Relaxed structures: Pmmm KAuO2(011) on P63/m Si3N4(11-20)

2 cells of KAuO2(011) on 1 of Si3N4(11-20), with [100] along [0001]; the film is strained by −3.1% and −4.0% in the plane and +4.1% along its normal. The learned potential PET-MAD placed the film on the substrate, for up to three pairs of terminations. DFT then relaxed up to 6 Å on each side of the interface, with the rest of the substrate held and the rest of the film rigid, and the same atoms of each slab alone.

The interface (16 Au, 16 K, 40 N, 32 O and 30 Si atoms), relaxed in r2SCAN+rVV10:
134
Lattice="2.9027 0 0 0 13.1585 0 0 0 57.6" pbc="T T F"
N 2.175 8.691 6.686
Si 0.724 8.297 7.265
N 0.724 6.361 7.55
N 0.724 2.195 7.988
Si 2.176 5.62 7.965
Si 2.176 2.518 8.662
N 2.175 4.357 9.025
N 0.725 8.643 9.108
Si 0.727 10.052 9.961
N 2.178 10.934 10.161
N 2.176 2.006 10.418
Si 0.727 7.56 10.403
N 2.179 6.654 10.528
Si 2.177 4.881 10.629
Si 0.725 1.583 11.213
N 0.724 12.981 11.439
N 0.725 4.542 11.475
Si 2.176 12.086 11.508
N 0.727 8.869 11.692
Si 2.178 9.284 12.652
N 0.726 2.193 12.847
N 2.177 10.965 12.847
Si 0.726 3.907 13.062
N 2.177 4.407 13.869
Si 0.726 1.149 14.224
N 2.177 8.551 14.217
N 2.177 0.201 14.253
Si 2.177 11.636 14.439
Si 0.726 8.101 15.053
N 0.726 6.378 15.239
Si 2.177 5.43 15.268
N 0.726 11.187 15.275
N 0.726 2.172 15.623
Si 2.177 2.672 16.43
N 2.177 4.386 16.645
N 0.726 8.772 16.645
Si 0.726 10.487 16.86
N 2.177 10.986 17.668
N 2.177 1.972 18.016
Si 0.726 7.729 18.022
N 2.177 6.78 18.051
Si 2.177 5.057 18.238
Si 0.726 1.522 18.852
N 0.726 12.958 19.038
N 0.726 4.608 19.073
Si 2.177 12.009 19.067
N 0.726 8.752 19.422
Si 2.177 9.251 20.229
N 0.726 2.174 20.426
N 2.177 10.964 20.424
Si 0.726 3.863 20.646
N 2.177 4.254 21.601
N 2.177 0.157 21.796
Si 0.726 1.043 21.759
N 2.177 8.666 21.829
Si 2.177 11.565 22.078
N 0.727 6.521 22.67
Si 0.726 8.306 22.701
Si 2.178 5.669 22.945
N 0.726 11.19 22.895
N 0.726 2.195 23.083
Si 2.178 3.092 23.232
N 2.178 4.457 24.13
N 0.726 8.862 24.29
Si 0.726 10.642 24.654
N 2.178 6.744 25.351
N 2.177 11.052 25.38
Si 0.726 7.651 25.477
Si 2.177 5.001 25.838
N 0.726 4.704 26.57
O 0.726 8.21 27.072
O 0.729 1.558 27.738
K 2.18 12.612 27.837
Au 2.178 9.352 27.959
Au 2.18 2.601 28.598
K 2.179 5.817 28.731
O 0.726 10.358 28.866
O 0.729 3.671 29.483
O 0.729 12.977 30.61
O 0.729 6.46 30.828
K 2.18 10.883 31.434
Au 2.18 0.896 31.471
K 2.18 4.166 31.631
Au 2.18 7.588 31.591
O 0.729 8.734 32.328
O 0.729 1.955 32.36
O 0.729 4.777 33.805
O 0.729 11.357 33.805
K 2.18 2.568 34.643
Au 2.18 5.857 34.643
K 2.18 9.147 34.643
Au 2.18 12.436 34.643
O 0.729 0.355 35.482
O 0.729 6.935 35.482
O 0.729 3.01 36.938
O 0.729 9.589 36.938
K 2.18 0.8 37.776
Au 2.18 4.089 37.776
K 2.18 7.379 37.776
Au 2.18 10.668 37.776
O 0.729 5.167 38.615
O 0.729 11.746 38.615
O 0.729 1.242 40.071
O 0.729 7.821 40.071
Au 2.18 2.321 40.909
K 2.18 5.611 40.91
Au 2.18 8.9 40.909
K 2.18 12.19 40.91
O 0.729 3.399 41.748
O 0.729 9.978 41.748
O 0.729 6.053 43.204
O 0.729 12.632 43.204
Au 2.18 0.553 44.042
K 2.18 3.843 44.042
Au 2.18 7.132 44.042
K 2.18 10.422 44.042
O 0.729 1.631 44.881
O 0.729 8.21 44.881
O 0.729 4.31 46.331
O 0.729 10.89 46.331
Au 2.179 5.439 47.101
Au 2.179 12.018 47.101
K 2.181 2.152 47.169
K 2.181 8.731 47.169
O 0.728 6.551 47.893
O 0.728 13.131 47.893
O 0.73 2.496 49.597
O 0.73 9.075 49.597
K 2.184 0.345 50.181
K 2.184 6.925 50.181
Au 2.181 3.699 50.278
Au 2.181 10.278 50.278
O 0.731 4.883 50.937
O 0.731 11.463 50.937

The slab of P63/m Si3N4(11-20) alone (40 N and 30 Si atoms), relaxed in r2SCAN+rVV10:
70
Lattice="2.9027 0 0 0 13.1585 0 0 0 33.6" pbc="T T F"
N 2.175 8.691 6.847
Si 0.724 8.297 7.426
N 0.724 6.361 7.711
N 0.724 2.195 8.15
Si 2.176 5.62 8.127
Si 2.176 2.518 8.823
N 2.175 4.357 9.186
N 0.725 8.643 9.27
Si 0.727 10.052 10.122
N 2.178 10.934 10.322
N 2.176 2.006 10.58
Si 0.727 7.56 10.564
N 2.179 6.654 10.69
Si 2.177 4.881 10.791
Si 0.725 1.583 11.375
N 0.725 4.542 11.636
N 0.724 12.981 11.601
Si 2.176 12.086 11.669
N 0.727 8.869 11.854
Si 2.178 9.284 12.814
N 0.726 2.193 13.008
N 2.177 10.965 13.008
Si 0.726 3.907 13.223
N 2.177 4.407 14.03
N 2.177 0.201 14.414
Si 0.726 1.149 14.385
N 2.177 8.551 14.379
Si 2.177 11.636 14.601
Si 0.726 8.101 15.214
Si 2.177 5.43 15.43
N 0.726 6.378 15.401
N 0.726 11.187 15.437
N 0.726 2.172 15.785
Si 2.177 2.672 16.592
N 2.177 4.386 16.807
N 0.726 8.772 16.807
Si 0.726 10.487 17.022
N 2.177 10.986 17.829
N 2.177 1.972 18.177
N 2.177 6.78 18.213
Si 0.726 7.729 18.184
Si 2.177 5.057 18.399
Si 0.726 1.522 19.013
N 0.726 4.608 19.235
Si 2.177 12.009 19.228
N 0.726 12.958 19.199
N 0.726 8.752 19.583
Si 2.177 9.251 20.39
N 0.726 2.174 20.604
N 2.177 10.96 20.581
Si 0.726 3.864 20.81
N 2.177 4.283 21.759
N 2.177 0.161 21.994
Si 0.726 1.051 21.95
N 2.177 8.598 21.967
Si 2.177 11.553 22.236
Si 0.726 8.279 22.839
N 0.726 6.492 22.962
N 0.726 11.124 23.009
Si 2.177 5.581 23.079
N 0.726 2.203 23.296
Si 2.177 3.076 23.538
N 2.177 4.49 24.368
N 0.726 8.794 24.438
Si 0.726 10.662 24.808
Si 0.726 7.522 25.482
N 2.177 11.011 25.452
N 2.177 6.781 25.915
Si 2.177 4.887 26.224
N 0.726 4.476 26.794

The strained slab of Pmmm KAuO2(011) alone (16 Au, 16 K and 32 O atoms), relaxed in r2SCAN+rVV10:
64
Lattice="2.9027 0 0 0 13.1585 0 0 0 38.4" pbc="T T F"
O 0.731 1.504 7.633
O 0.731 8.082 7.633
Au 2.182 2.68 8.294
K 2.183 6.034 8.335
Au 2.182 9.259 8.293
K 2.183 12.613 8.333
O 0.731 3.886 8.968
O 0.731 10.466 8.965
O 0.73 6.434 10.63
O 0.731 13.013 10.628
Au 2.182 0.972 11.417
K 2.183 4.255 11.357
Au 2.182 7.552 11.417
K 2.182 10.835 11.356
O 0.731 2.092 12.204
O 0.73 8.672 12.204
O 0.729 4.778 13.658
O 0.729 11.357 13.658
K 2.181 2.568 14.496
Au 2.181 5.857 14.496
K 2.181 9.148 14.496
Au 2.181 12.437 14.496
O 0.729 0.356 15.335
O 0.729 6.935 15.335
O 0.729 3.01 16.791
O 0.729 9.589 16.791
K 2.181 0.8 17.629
Au 2.181 4.089 17.629
K 2.181 7.38 17.629
Au 2.181 10.669 17.629
O 0.729 5.167 18.468
O 0.729 11.747 18.468
O 0.729 1.242 19.924
O 0.729 7.822 19.924
Au 2.181 2.321 20.762
K 2.181 5.612 20.762
Au 2.181 8.901 20.762
K 2.181 12.191 20.762
O 0.729 3.399 21.601
O 0.729 9.979 21.601
O 0.729 6.053 23.057
O 0.729 12.633 23.057
Au 2.181 0.553 23.895
K 2.181 3.844 23.896
Au 2.181 7.133 23.895
K 2.181 10.423 23.896
O 0.729 1.631 24.734
O 0.729 8.211 24.734
O 0.729 4.311 26.184
O 0.729 10.89 26.184
K 2.182 2.152 27.022
Au 2.18 5.44 26.954
K 2.182 8.732 27.022
Au 2.18 12.019 26.954
O 0.729 6.552 27.746
O 0.729 13.131 27.746
O 0.731 2.497 29.45
O 0.731 9.076 29.45
K 2.185 0.346 30.034
K 2.185 6.925 30.034
Au 2.182 3.699 30.13
Au 2.182 10.278 30.13
O 0.731 4.884 30.79
O 0.731 11.463 30.79

The interface (16 Au, 16 K, 40 N, 32 O and 30 Si atoms), relaxed in r2SCAN+rVV10:
134
Lattice="2.9027 0 0 0 13.1585 0 0 0 57.6" pbc="T T F"
N 2.174 0.31 6.703
Si 0.723 1.399 6.695
Si 2.177 12.026 7.522
N 0.725 11.304 7.907
N 0.723 2.19 8.201
Si 2.175 2.754 9.037
N 0.726 8.762 9.216
N 2.178 4.4 9.255
Si 0.726 10.371 9.53
N 2.176 11.067 10.207
N 2.176 1.888 10.566
Si 0.725 7.73 10.565
N 2.176 6.799 10.677
Si 2.176 5.08 10.804
Si 0.725 1.514 11.423
N 0.725 12.953 11.647
N 0.725 4.628 11.674
Si 2.177 12.023 11.667
N 0.725 8.768 12.01
Si 2.177 9.241 12.801
N 0.726 2.193 13.018
N 2.177 10.965 13.018
Si 0.726 3.907 13.233
N 2.177 4.407 14.04
N 2.177 0.201 14.424
Si 0.726 1.149 14.395
N 2.177 8.551 14.388
Si 2.177 11.636 14.61
Si 0.726 8.101 15.224
Si 2.177 5.43 15.439
N 0.726 6.378 15.41
N 0.726 11.187 15.446
N 0.726 2.172 15.794
Si 2.177 2.672 16.601
N 2.177 4.386 16.816
N 0.726 8.772 16.816
Si 0.726 10.487 17.032
N 2.177 10.986 17.839
N 2.177 1.972 18.187
N 2.177 6.78 18.222
Si 0.726 7.729 18.194
Si 2.177 5.057 18.409
Si 0.726 1.522 19.023
N 0.726 4.608 19.245
Si 2.177 12.009 19.238
N 0.726 12.958 19.209
N 0.726 8.752 19.593
Si 2.177 9.251 20.4
N 0.726 2.143 20.64
N 2.177 10.985 20.626
Si 0.726 3.866 20.8
N 2.177 4.256 21.635
Si 0.726 1.111 22.007
N 2.177 8.652 21.985
N 2.177 0.184 22.145
Si 2.177 11.566 22.255
N 0.726 6.406 22.562
Si 0.726 8.097 22.76
Si 2.177 5.543 22.861
N 0.725 11.159 23.116
N 0.725 2.17 23.523
Si 2.176 3.179 24.057
N 2.177 4.754 24.333
N 0.725 8.536 24.39
Si 0.725 10.18 24.595
Si 0.725 1.501 25.271
N 2.176 10.673 25.475
N 2.176 2.273 25.657
N 0.724 13.036 25.656
Si 2.176 12.221 26.123
O 2.171 5.652 27.812
O 2.174 12.126 27.771
K 0.72 3.61 28.243
K 0.721 9.944 28.414
Au 0.72 6.788 28.507
Au 0.723 0.265 28.702
O 2.171 7.975 29.235
O 2.174 1.501 29.379
O 2.17 4.097 30.72
O 2.17 10.703 30.655
Au 0.718 5.205 31.527
K 0.719 8.472 31.529
Au 0.719 11.79 31.498
K 0.719 1.983 31.618
O 2.17 12.872 32.342
O 2.17 6.308 32.356
O 2.17 2.454 33.82
O 2.17 9.033 33.82
K 0.719 0.244 34.658
Au 0.718 3.533 34.658
K 0.719 6.823 34.658
Au 0.718 10.112 34.658
O 2.17 4.611 35.497
O 2.17 11.19 35.497
O 2.17 0.686 36.953
O 2.17 7.265 36.953
Au 0.718 1.765 37.791
K 0.719 5.055 37.791
Au 0.718 8.344 37.791
K 0.719 11.635 37.791
O 2.17 2.843 38.63
O 2.17 9.422 38.63
O 2.17 5.497 40.086
O 2.17 12.076 40.086
K 0.719 3.287 40.924
Au 0.718 6.576 40.924
K 0.719 9.867 40.924
Au 0.718 13.156 40.924
O 2.17 1.075 41.763
O 2.17 7.654 41.763
O 2.17 3.729 43.219
O 2.17 10.309 43.219
K 0.719 1.52 44.057
Au 0.718 4.808 44.057
K 0.719 8.099 44.057
Au 0.718 11.388 44.057
O 2.17 5.886 44.896
O 2.17 12.466 44.896
O 2.17 1.987 46.346
O 2.17 8.566 46.346
Au 0.718 3.115 47.116
Au 0.718 9.695 47.116
K 0.72 6.407 47.184
K 0.72 12.987 47.184
O 2.169 4.228 47.908
O 2.169 10.807 47.908
O 2.171 0.172 49.612
O 2.171 6.752 49.612
K 0.723 4.601 50.196
K 0.723 11.18 50.196
Au 0.72 1.375 50.292
Au 0.72 7.954 50.292
O 2.172 2.56 50.952
O 2.172 9.139 50.952

The slab of P63/m Si3N4(11-20) alone (40 N and 30 Si atoms), relaxed in r2SCAN+rVV10:
70
Lattice="2.9027 0 0 0 13.1585 0 0 0 33.6" pbc="T T F"
N 2.174 0.31 6.963
Si 0.723 1.399 6.955
Si 2.177 12.026 7.782
N 0.725 11.304 8.167
N 0.723 2.19 8.461
Si 2.175 2.754 9.297
N 2.178 4.4 9.515
N 0.726 8.762 9.475
Si 0.726 10.371 9.789
N 2.176 11.067 10.466
N 2.176 1.888 10.826
Si 0.725 7.73 10.824
N 2.176 6.799 10.937
Si 2.176 5.08 11.064
Si 0.725 1.514 11.683
N 0.725 4.628 11.934
Si 2.177 12.023 11.927
N 0.725 12.953 11.907
N 0.725 8.768 12.27
Si 2.177 9.241 13.061
N 0.726 2.193 13.278
N 2.177 10.965 13.278
Si 0.726 3.907 13.493
N 2.177 4.407 14.3
N 2.177 8.551 14.648
N 2.177 0.201 14.684
Si 0.726 1.149 14.655
Si 2.177 11.636 14.87
Si 0.726 8.101 15.484
Si 2.177 5.43 15.699
N 0.726 6.378 15.67
N 0.726 11.187 15.706
N 0.726 2.172 16.054
Si 2.177 2.672 16.861
N 2.177 4.386 17.076
N 0.726 8.772 17.076
Si 0.726 10.487 17.292
N 2.177 10.986 18.099
N 2.177 1.972 18.447
N 2.177 6.78 18.482
Si 0.726 7.729 18.453
Si 2.177 5.057 18.669
Si 0.726 1.522 19.283
N 0.726 4.608 19.505
Si 2.177 12.009 19.498
N 0.726 12.958 19.469
N 0.726 8.752 19.853
Si 2.177 9.251 20.66
N 0.726 2.145 20.907
N 2.177 10.983 20.889
Si 0.726 3.869 21.06
N 2.177 4.277 21.878
N 2.177 8.624 22.237
Si 0.726 1.117 22.286
N 2.177 0.189 22.385
Si 2.177 11.587 22.512
N 0.726 6.389 22.899
Si 0.725 8.086 23.021
Si 2.177 5.507 23.144
N 0.726 11.189 23.379
N 0.726 2.103 23.845
Si 2.177 3.075 24.393
N 2.177 4.672 24.595
N 0.725 8.586 24.634
Si 0.725 10.226 24.861
Si 0.725 1.443 25.723
N 2.177 10.736 25.715
N 2.176 2.228 25.981
N 0.725 13.03 26.359
Si 2.176 12.107 26.664
